Relaxed crystal structures

LuBi (Fm-3m), relaxed in r2SCANh:
{"group": "Fm-3m", "cell": {"a": 6.202}, "sites": [["Lu", "4a", 0, 0, 0], ["Bi", "4b", 0.5, 0.5, 0.5]]}
